Relaxed structures: P63/mmc Hf(10-10) on 6H SiC(10-10)

3 cells of Hf(10-10) on 1 of SiC(10-10), with [1-210] along [1-210]; the film is strained by +0.1% and −3.4% in the plane and +1.5% along its normal. The learned potential PET-MAD placed the film on the substrate, for up to three pairs of terminations. DFT then relaxed up to 6 Å on each side of the interface, with the rest of the substrate held and the rest of the film rigid, and the same atoms of each slab alone.

The strained slab of P63/mmc Hf(10-10) alone (Hf30), relaxed in r2SCAN+rVV10:
30
Lattice="3.0743 0 0 0 15.0858 0 0 0 25.6" pbc="T T F"
Hf 0.007 0.598 6.799
Hf 0.008 5.626 6.799
Hf 0.007 10.655 6.8
Hf 1.545 3.111 7.753
Hf 1.545 8.139 7.753
Hf 1.545 13.169 7.752
Hf 1.545 0.596 9.495
Hf 1.546 5.625 9.493
Hf 1.545 10.653 9.493
Hf 0.008 3.11 10.525
Hf 0.008 8.138 10.525
Hf 0.008 13.167 10.525
Hf 0.011 0.595 12.295
Hf 0.011 5.624 12.295
Hf 0.011 10.652 12.295
Hf 1.546 3.11 13.313
Hf 1.546 8.138 13.313
Hf 1.546 13.167 13.313
Hf 1.545 0.597 15.078
Hf 1.545 5.626 15.078
Hf 1.545 10.654 15.078
Hf 0.005 3.115 16.131
Hf 0.005 8.143 16.131
Hf 0.005 13.172 16.131
Hf 0.002 0.598 17.865
Hf 0.002 5.626 17.865
Hf 0.002 10.655 17.865
Hf 1.536 3.116 18.835
Hf 1.536 8.145 18.835
Hf 1.536 13.173 18.835

The interface (C42Hf30Si42), relaxed in r2SCAN+rVV10:
114
Lattice="3.0743 0 0 0 15.0858 0 0 0 44.8" pbc="T T F"
C 1.539 1.813 6.589
Si 1.536 0.103 6.66
Si 0 2.552 7.232
C 0.001 14.342 7.243
Si 3.072 12.49 7.34
C 3.072 4.348 7.465
Si 1.535 5.103 8.079
C 1.536 11.892 8.211
C 1.534 6.904 8.333
Si 1.535 10.034 8.353
Si 0.001 0.03 9.125
C 0.001 1.878 9.113
Si 3.071 7.5 9.05
C 3.072 9.418 9.124
Si 1.538 2.534 9.97
C 1.538 4.403 9.994
Si 1.536 12.566 10.01
C 1.538 14.433 9.966
Si 0 5.029 10.853
C 3.074 6.921 10.898
Si 3.073 10.047 10.918
C 3.074 11.932 10.872
Si 1.537 0.019 11.769
C 1.537 1.891 11.765
Si 1.536 7.52 11.758
C 1.536 9.431 11.767
Si 0 2.519 12.651
C 0 4.405 12.651
Si 0 12.574 12.651
C 0 14.459 12.651
Si 1.537 5.031 13.538
C 1.537 6.916 13.538
Si 1.537 10.062 13.538
C 1.537 11.948 13.538
Si 0 0.004 14.426
C 0 1.895 14.426
Si 0 7.547 14.426
C 0 9.438 14.426
Si 1.537 2.519 15.313
C 1.537 4.405 15.313
Si 1.537 12.574 15.313
C 1.537 14.459 15.313
Si 0 5.031 16.201
C 0 6.916 16.201
Si 0 10.062 16.201
C 0 11.948 16.201
Si 1.537 0.004 17.088
C 1.537 1.895 17.088
Si 1.537 7.547 17.088
C 1.537 9.438 17.088
Si 0 2.519 17.976
C 0 4.405 17.976
Si 0 12.574 17.976
C 0 14.459 17.976
Si 1.537 5.031 18.863
C 1.537 6.916 18.863
Si 1.537 10.062 18.863
C 1.537 11.948 18.863
Si 0 0.002 19.742
Si 0 7.547 19.747
C 0 9.438 19.737
C 0 1.895 19.773
Si 1.537 12.568 20.642
C 1.537 14.455 20.612
Si 1.537 2.512 20.665
C 1.537 4.393 20.667
Si 0 5.022 21.548
C 0 6.898 21.525
Si 0 10.093 21.496
C 0 11.981 21.532
C 1.537 9.427 22.346
Si 1.537 7.551 22.385
Si 1.537 15.059 22.369
C 1.537 1.878 22.47
Si 0 2.521 23.37
C 0 4.402 23.359
Si 3.074 12.649 23.362
C 0 14.551 23.356
Si 1.537 10.109 24.076
C 1.537 11.964 24.123
Si 1.537 5.042 24.246
C 1.537 6.95 24.171
Hf 1.537 0.76 24.937
Si 0 7.69 24.995
C 3.074 9.588 25.027
Hf 3.074 3.464 26.078
Hf 1.536 11.79 26.303
Hf 1.537 6.21 26.712
Hf 3.074 14.273 27.239
Hf 3.071 9.003 27.285
Hf 3.074 1.684 28.746
Hf 0 11.797 28.966
Hf 0.001 6.791 29.245
Hf 1.536 4.179 29.607
Hf 1.537 14.363 29.942
Hf 1.537 9.328 30.031
Hf 1.538 1.752 31.728
Hf 1.538 6.781 31.728
Hf 1.538 11.809 31.728
Hf 3.074 4.267 32.747
Hf 3.074 9.295 32.747
Hf 3.074 14.324 32.747
Hf 3.072 1.754 34.511
Hf 3.072 6.783 34.511
Hf 3.072 11.811 34.511
Hf 1.532 4.271 35.565
Hf 1.532 9.3 35.565
Hf 1.532 14.329 35.565
Hf 1.529 1.754 37.298
Hf 1.529 6.783 37.298
Hf 1.529 11.812 37.298
Hf 3.064 4.273 38.269
Hf 3.064 9.302 38.269
Hf 3.064 14.33 38.269

The interface (C42Hf30Si42), relaxed in r2SCAN+rVV10:
114
Lattice="3.0743 0 0 0 15.0858 0 0 0 46.08" pbc="T T F"
Si 3.066 12.787 7.003
C 1.531 11.799 7.578
Si 1.53 9.98 7.824
C 1.536 5.955 8.325
C 3.067 9.108 8.297
Si 0.001 0.016 8.532
C 3.073 1.814 8.53
Si 3.071 7.008 8.553
Si 1.535 2.582 9.135
C 1.535 4.7 9.246
Si 1.537 12.525 9.417
C 1.538 14.396 9.358
Si 3.073 5.052 10.333
Si 3.074 9.995 10.294
C 0 11.881 10.258
C 0.001 6.914 10.41
Si 1.538 0.061 11.13
C 1.538 1.963 11.086
C 1.537 9.413 11.146
Si 1.537 7.526 11.207
Si 0 2.513 12.012
C 0.001 14.475 12.021
C 0 4.388 12.066
Si 0 12.585 12.058
Si 1.537 5.031 12.941
C 1.537 6.916 12.941
Si 1.537 10.062 12.941
C 1.537 11.948 12.941
Si 0 0.004 13.829
C 0 1.895 13.829
Si 0 7.547 13.829
C 0 9.438 13.829
Si 1.537 2.519 14.716
C 1.537 4.405 14.716
Si 1.537 12.574 14.716
C 1.537 14.459 14.716
Si 0 5.031 15.603
C 0 6.916 15.603
Si 0 10.062 15.603
C 0 11.948 15.603
Si 1.537 0.004 16.491
C 1.537 1.895 16.491
Si 1.537 7.547 16.491
C 1.537 9.438 16.491
Si 0 2.519 17.378
C 0 4.405 17.378
Si 0 12.574 17.378
C 0 14.459 17.378
Si 1.537 5.031 18.266
C 1.537 6.916 18.266
Si 1.537 10.062 18.266
C 1.537 11.948 18.266
Si 0 0.004 19.153
C 0 1.895 19.153
Si 0 7.547 19.153
C 0 9.438 19.153
Si 1.537 2.519 20.041
C 1.537 4.405 20.041
Si 1.537 12.574 20.041
C 1.537 14.459 20.041
Si 0 5.041 20.902
C 0 6.919 20.886
Si 0 10.069 20.961
C 0 11.957 20.967
Si 1.537 7.572 21.738
C 1.537 1.873 21.805
Si 1.537 15.063 21.837
C 1.537 9.449 21.854
Si 0 2.514 22.656
C 0 4.38 22.663
Si 0 12.543 22.791
C 0 14.458 22.755
C 1.537 6.862 23.432
Si 1.537 5.016 23.51
Si 1.537 9.996 23.726
C 1.537 11.904 23.775
Si 0 7.432 24.304
C 0 1.974 24.445
Si 0 0.068 24.55
C 0 9.286 24.551
Si 1.537 2.607 25.333
C 1.537 4.591 25.371
C 1.537 14.507 25.473
Hf 0.001 12.643 25.651
Si 0 5.637 25.986
Hf 0.002 8.867 26.757
Hf 1.538 0.34 27.548
Hf 0.001 3.035 27.605
Hf 1.539 11.156 28.061
Hf 1.537 5.902 28.275
Hf 1.538 8.555 29.587
Hf 1.539 13.51 29.845
Hf 1.538 3.608 30.018
Hf 0.001 0.998 30.558
Hf 0.001 11.05 30.811
Hf 0.001 6.151 30.892
Hf 0.002 3.555 32.597
Hf 0.002 8.583 32.597
Hf 0.002 13.612 32.597
Hf 1.538 1.04 33.616
Hf 1.538 6.069 33.616
Hf 1.538 11.098 33.616
Hf 1.536 3.557 35.38
Hf 1.536 8.585 35.38
Hf 1.536 13.614 35.38
Hf 3.07 1.045 36.434
Hf 3.07 6.074 36.434
Hf 3.07 11.102 36.434
Hf 3.068 3.557 38.167
Hf 3.068 8.585 38.167
Hf 3.068 13.614 38.167
Hf 1.528 1.047 39.138
Hf 1.528 6.075 39.138
Hf 1.528 11.104 39.138
